Relaxed structures: I4/mmm K2HgO2(001) on I4mm BaSrTi2O6(110) [perovskite (100)]

2 cells of K2HgO2(001) on 1 of BaSrTi2O6(110), with [110] along [1-11]; the film is strained by +2.8% and +2.3% in the plane and −0.8% along its normal. The learned potential PET-MAD placed the film on the substrate, for up to three pairs of terminations. DFT then relaxed up to 6 Å on each side of the interface, with the rest of the substrate held and the rest of the film rigid, and the same atoms of each slab alone.

The interface (5 Ba, 6 Hg, 12 K, 42 O, 5 Sr and 10 Ti atoms), relaxed in r2SCAN+rVV10:
80
Lattice="5.5915 0 0 -0.0288 5.5914 0 0 0 51.2" pbc="T T F"
O 2.719 0.034 6.65
Ba 2.768 2.816 6.639
O 5.54 2.867 6.65
Sr 0 0.008 6.925
Ti 2.793 0.007 8.547
Ti -0.013 2.805 8.547
O 4.146 1.434 8.559
O 1.347 1.451 8.575
O 1.335 4.23 8.591
O 4.117 4.235 8.572
Ba 5.572 0.024 10.604
O 2.752 0.059 10.577
Sr 2.778 2.807 10.6
O 5.513 2.838 10.578
O 1.331 1.457 12.533
O 4.134 1.45 12.528
Ti -0.013 2.795 12.533
O 1.324 4.246 12.539
O 4.112 4.253 12.533
Ti 2.768 5.59 12.533
O 2.739 0.049 14.505
Sr 5.584 0.007 14.505
Ba 2.758 2.819 14.505
O 5.528 2.852 14.505
O 1.331 1.457 16.477
O 4.134 1.45 16.482
Ti -0.013 2.795 16.477
O 1.324 4.246 16.472
O 4.112 4.253 16.477
Ti 2.768 5.59 16.477
Ba 5.568 0.024 18.449
O 2.747 0.056 18.449
Sr 2.774 2.803 18.449
O 5.521 2.845 18.449
O 1.339 1.478 20.408
O 4.149 1.472 20.408
Ti 5.556 2.752 20.411
O 1.338 4.268 20.42
O 4.114 4.268 20.415
Ti 2.744 5.547 20.412
O 2.752 0.059 22.39
Ba 2.748 2.802 22.392
O 5.535 2.872 22.391
Sr 5.534 5.567 22.429
O 1.315 1.471 24.314
O 4.17 1.471 24.319
Ti 5.548 2.727 24.319
O 1.338 4.292 24.315
O 4.124 4.298 24.312
Ti 2.738 5.53 24.318
K 5.554 0.018 26.141
K 2.744 2.817 26.129
O 2.756 0.073 26.427
O 5.538 2.867 26.425
Hg 5.538 2.776 28.376
Hg 2.728 5.572 28.378
O 5.537 2.713 30.336
O 2.728 5.509 30.338
K 2.742 2.729 30.689
K 5.524 5.525 30.689
K 5.537 2.729 32.935
K 2.727 5.525 32.935
O 2.743 2.728 33.296
O 5.524 5.523 33.296
Hg 2.741 2.727 35.282
Hg 5.522 5.523 35.282
O 2.742 2.728 37.269
O 5.523 5.524 37.269
K 5.538 2.729 37.63
K 2.728 5.525 37.63
K 2.741 2.729 39.875
K 5.522 5.525 39.875
O 5.532 2.726 40.227
O 2.722 5.522 40.227
Hg 5.542 2.732 42.198
Hg 2.732 5.527 42.198
O 5.546 2.733 44.173
O 2.736 5.529 44.173
K 2.748 2.734 44.553
K 5.53 5.53 44.553

The strained slab of I4/mmm K2HgO2(001) alone (6 Hg, 12 K and 12 O atoms), relaxed in r2SCAN+rVV10:
30
Lattice="5.5915 0 0 -0.0288 5.5914 0 0 0 32" pbc="T T F"
K 2.751 2.732 6.759
K 5.531 5.528 6.76
O 5.547 2.734 7.109
O 2.737 5.53 7.109
Hg 5.542 2.726 9.078
Hg 2.732 5.522 9.078
O 5.537 2.717 11.045
O 2.727 5.513 11.045
K 2.742 2.718 11.406
K 5.524 5.514 11.406
K 5.537 2.718 13.651
K 2.727 5.514 13.651
O 2.743 2.717 14.013
O 5.524 5.513 14.013
Hg 2.741 2.716 15.999
Hg 5.522 5.512 15.999
O 2.742 2.717 17.986
O 5.523 5.513 17.986
K 5.538 2.718 18.346
K 2.728 5.514 18.346
K 2.741 2.718 20.591
K 5.523 5.514 20.591
O 5.532 2.715 20.944
O 2.722 5.511 20.944
Hg 5.542 2.721 22.915
Hg 2.732 5.516 22.915
O 5.546 2.722 24.889
O 2.736 5.518 24.889
K 2.748 2.723 25.27
K 5.53 5.519 25.27

The interface (5 Ba, 6 Hg, 12 K, 42 O, 5 Sr and 10 Ti atoms), relaxed in r2SCAN+rVV10:
80
Lattice="5.5915 0 0 -0.0288 5.5914 0 0 0 51.84" pbc="T T F"
O 4.052 1.434 6.676
O 1.283 1.476 6.683
O 1.266 4.208 6.67
O 4.03 4.243 6.688
Ti 2.86 0.03 6.789
Ti 0.057 2.826 6.786
Sr 2.8 2.828 8.51
O 2.732 0.042 8.647
Ba 5.584 0.033 8.589
O 5.501 2.837 8.646
Ti 2.846 0.019 10.64
O 1.296 1.448 10.631
O 4.104 1.436 10.613
Ti 0.034 2.813 10.639
O 1.292 4.233 10.629
O 4.089 4.256 10.619
O 2.739 0.049 12.585
Sr 5.584 0.007 12.585
Ba 2.758 2.819 12.585
O 5.528 2.852 12.585
O 1.331 1.457 14.557
O 4.134 1.45 14.562
Ti -0.013 2.795 14.557
O 1.324 4.246 14.552
O 4.112 4.253 14.557
Ti 2.768 5.59 14.557
Ba 5.568 0.024 16.529
O 2.747 0.056 16.529
Sr 2.774 2.803 16.529
O 5.521 2.845 16.529
O 1.331 1.457 18.5
O 4.134 1.45 18.495
Ti -0.013 2.795 18.5
O 1.324 4.246 18.505
O 4.112 4.253 18.5
Ti 2.768 5.59 18.5
Sr 5.586 0.012 20.439
Ba 2.758 2.821 20.442
O 2.733 0.045 20.463
O 5.531 2.851 20.463
O 4.14 1.436 22.443
Ti 2.8 0.014 22.47
O 1.335 1.445 22.456
Ti -0.013 2.808 22.47
O 1.329 4.233 22.462
O 4.121 4.246 22.451
Sr 2.776 2.814 24.209
Ba 5.571 0.027 24.381
O 2.757 0.059 24.388
O 5.501 2.834 24.387
K 2.771 0.027 26.885
K 5.549 2.821 26.885
O 2.753 2.824 26.981
O 5.567 0.026 27.149
Hg 2.748 2.82 28.956
Hg 5.56 0.023 29.107
O 2.744 2.815 30.927
O 5.554 0.019 31.068
K 2.759 0.02 31.363
K 5.54 2.816 31.363
K 5.554 0.02 33.608
K 2.743 2.816 33.608
O 2.759 0.018 33.969
O 5.541 2.814 33.969
Hg 2.758 0.018 35.956
Hg 5.539 2.814 35.956
O 2.758 0.019 37.943
O 5.54 2.814 37.943
K 5.555 0.02 38.303
K 2.744 2.816 38.303
K 2.758 0.02 40.548
K 5.539 2.816 40.548
O 5.549 0.017 40.901
O 2.739 2.813 40.901
Hg 5.558 0.022 42.871
Hg 2.748 2.818 42.871
O 5.563 0.024 44.846
O 2.753 2.82 44.846
K 2.765 0.025 45.226
K 5.546 2.821 45.226
